Relaxed structures from a DFT study of the 180° domain wall on (11-20) in wurtzite Al0.917Mg0.042Ti0.042N

They can include metastable forms and reference structures, such as a clean host or a free molecule. Learned potentials proposed many of the starting structures, and made any amorphous part.

The alloy with the wall at one place (Al110Mg5N120Ti5), relaxed in r2SCAN+rVV10:
240
Lattice="9.9674 0 0 0 10.8177 0 0.0088 2.7128 23.4981" pbc="T T T"
N 0.358 10.103 0.708
N 2.821 2.999 0.809
Al 4.728 2.992 0.828
N 7.795 2.97 0.828
Al 9.723 2.998 0.828
N 0.309 4.785 0.8
Al 2.233 4.757 0.825
N 2.833 8.381 0.81
Al 4.735 8.409 0.83
Al 9.737 8.41 0.793
Al 2.238 10.161 0.807
N 5.288 10.169 0.817
Al 7.212 4.718 0.869
N 5.314 4.765 0.852
N 7.788 8.398 0.854
Al 7.202 10.202 0.851
Mg 9.72 0.3 2.335
N 0.348 7.452 2.304
Al 2.264 7.47 2.338
N 5.311 7.476 2.346
N 2.807 0.274 2.357
Al 4.72 0.275 2.36
Al 2.224 2.093 2.353
N 5.294 2.074 2.359
Al 7.197 2.06 2.365
N 0.375 2.205 2.363
Al 9.703 5.645 2.352
N 2.821 5.678 2.361
Al 4.717 5.675 2.366
N 7.81 5.683 2.371
Al 7.189 7.456 2.382
N 7.688 11.09 2.376
N 2.823 2.983 3.927
Al 4.715 2.974 3.912
N 7.804 2.981 3.911
Al 9.713 2.987 3.913
N 0.327 4.803 3.933
Al 2.227 4.773 3.925
N 5.312 4.762 3.902
Al 7.21 4.766 3.932
N 2.796 8.366 3.915
Al 4.718 8.371 3.921
N 7.813 8.393 3.921
Ti 9.752 8.383 3.933
Al 2.275 10.194 3.942
N 5.277 10.177 3.933
Al 7.181 10.22 3.927
N 0.379 10.14 4.045
Al 4.724 5.682 5.433
N 5.346 7.417 5.371
N 0.329 2.089 5.483
Al 2.231 2.079 5.478
N 5.313 2.092 5.457
Al 7.214 2.077 5.464
Al 9.697 5.648 5.499
N 2.817 5.677 5.484
N 7.811 5.673 5.48
N 0.314 7.452 5.522
Al 2.248 7.483 5.509
Al 7.197 7.467 5.499
N 2.821 11.103 5.494
Al 4.726 11.108 5.5
N 7.81 11.099 5.47
Al 9.699 11.113 5.526
Al 4.721 2.946 7.025
N 2.823 2.982 7.041
N 7.803 2.971 7.011
Al 2.222 4.768 7.03
N 5.326 4.762 6.998
Al 7.247 4.764 7.032
N 2.687 8.395 7.049
Mg 4.731 8.424 7.022
N 7.792 8.4 7.032
N 5.353 10.331 7.048
Al 9.703 2.968 7.052
N 0.325 4.776 7.059
Al 9.709 8.413 7.086
N 0.305 10.214 7.073
Al 2.215 10.197 7.055
Al 7.208 10.225 7.051
N 0.338 2.081 8.603
Al 2.226 2.075 8.602
N 5.305 2.11 8.607
Al 7.221 2.093 8.597
N 2.815 5.69 8.607
Ti 4.762 5.684 8.61
N 7.782 5.693 8.583
Al 9.693 5.684 8.618
N 0.3 7.479 8.627
Al 2.199 7.523 8.608
Al 7.246 7.499 8.605
N 2.822 11.102 8.61
Al 4.732 11.111 8.601
N 7.807 11.108 8.613
Al 9.699 11.105 8.633
N 5.35 7.444 8.714
N 7.844 3.056 10.044
Al 4.689 2.967 10.15
N 7.805 8.38 10.14
N 2.794 2.992 10.163
Al 9.7 2.992 10.154
N 0.326 4.801 10.173
Al 2.207 4.783 10.191
N 5.314 4.767 10.212
Al 7.256 4.787 10.168
N 2.818 8.388 10.169
Al 4.717 8.41 10.2
Al 9.697 8.397 10.188
N 0.339 10.19 10.167
Al 2.227 10.193 10.161
N 5.307 10.196 10.163
Al 7.226 10.186 10.171
N 0.315 2.086 11.736
Al 2.216 2.063 11.724
N 5.183 2.061 11.705
Mg 7.261 2.077 11.703
N 2.821 5.694 11.728
Al 4.706 5.736 11.742
N 7.801 5.692 11.733
Al 9.702 5.7 11.745
N 0.336 7.486 11.728
Al 2.219 7.499 11.741
N 5.315 7.5 11.737
Al 7.224 7.508 11.727
N 7.843 10.999 11.707
N 2.807 11.088 11.727
Al 4.7 11.064 11.726
Al 9.692 11.08 11.737
N 7.816 8.435 13.184
Al 7.25 10.164 13.232
N 2.829 2.987 13.285
Ti 4.797 2.992 13.282
Al 9.67 3.011 13.276
N 0.331 4.771 13.269
Al 2.238 4.781 13.274
N 5.274 4.825 13.269
Al 7.254 4.786 13.305
N 2.833 8.4 13.264
Al 4.75 8.41 13.281
Al 9.692 8.408 13.275
N 0.333 10.185 13.274
Al 2.231 10.159 13.262
N 5.304 10.191 13.266
N 7.767 3.036 13.383
Al 2.882 2.045 14.943
Al 7.909 2.062 14.947
N 9.835 2.065 14.918
Al 0.423 5.725 14.915
N 2.362 5.678 14.915
Al 2.888 7.473 14.914
N 4.833 7.485 14.909
Mg 7.84 7.481 14.942
N 9.94 7.498 14.883
Al 0.415 11.106 14.905
N 2.344 11.099 14.91
Al 5.429 11.08 14.898
N 7.327 11.101 14.92
N 4.829 2.038 14.971
N 7.271 5.589 14.952
Al 5.416 5.721 14.96
Al 0.43 2.992 16.441
Al 0.436 8.382 16.429
Al 2.892 10.177 16.438
N 4.797 10.176 16.431
Al 7.918 10.177 16.443
N 2.33 2.984 16.46
Al 5.447 3.013 16.465
N 7.324 2.964 16.501
Al 2.924 4.786 16.457
N 4.811 4.757 16.465
Al 7.91 4.779 16.455
N 9.811 4.778 16.453
Al 5.419 8.348 16.471
N 2.332 8.401 16.464
N 9.814 10.198 16.46
N 7.268 8.472 16.6
N 4.772 7.415 17.927
Al 2.895 2.099 18.022
N 4.818 2.132 18.033
Al 7.933 2.111 18.042
N 9.827 2.087 18.018
Al 0.427 5.686 18.009
N 2.321 5.669 18.021
Al 5.413 5.689 18.014
N 7.324 5.686 18.029
Al 2.923 7.473 18.006
Al 7.917 7.505 18.039
N 9.832 7.484 18.006
Al 0.443 11.103 18
N 2.352 11.106 18.009
Ti 5.388 11.105 18.018
N 7.33 11.123 18.041
Al 0.441 2.998 19.567
N 2.343 2.985 19.584
Al 5.424 3.02 19.61
N 7.322 2.996 19.591
Al 2.928 4.796 19.576
N 4.831 4.794 19.594
Al 7.91 4.801 19.576
N 9.811 4.785 19.579
Mg 5.412 8.347 19.588
Al 0.429 8.376 19.565
N 2.346 8.389 19.587
N 7.458 8.393 19.626
Al 2.884 10.194 19.58
Al 7.955 10.16 19.563
N 9.852 10.211 19.572
N 4.778 10.314 19.598
Al 0.446 5.671 21.145
N 2.33 5.681 21.14
Al 7.947 7.45 21.127
N 9.839 7.466 21.147
Al 0.447 11.122 21.119
Al 5.404 11.137 21.148
N 7.317 11.132 21.097
Al 2.935 12.912 21.146
Al 7.93 12.94 21.141
N 9.815 12.903 21.118
Al 5.42 5.686 21.171
N 7.324 5.676 21.152
Al 2.932 7.474 21.155
N 2.337 11.108 21.159
N 4.831 12.914 21.151
N 4.782 7.416 21.267
N 9.765 10.164 22.641
Al 0.449 2.999 22.657
N 2.371 3.006 22.67
Al 5.405 3.005 22.69
N 7.33 2.981 22.687
Al 2.934 4.774 22.672
N 4.852 4.761 22.7
Al 7.908 4.758 22.685
N 9.823 4.768 22.682
N 7.337 8.341 22.702
Al 0.438 8.388 22.659
N 2.342 8.424 22.686
Al 5.373 8.364 22.699
Al 2.948 10.173 22.671
N 4.905 10.183 22.686
Ti 7.823 10.164 22.68
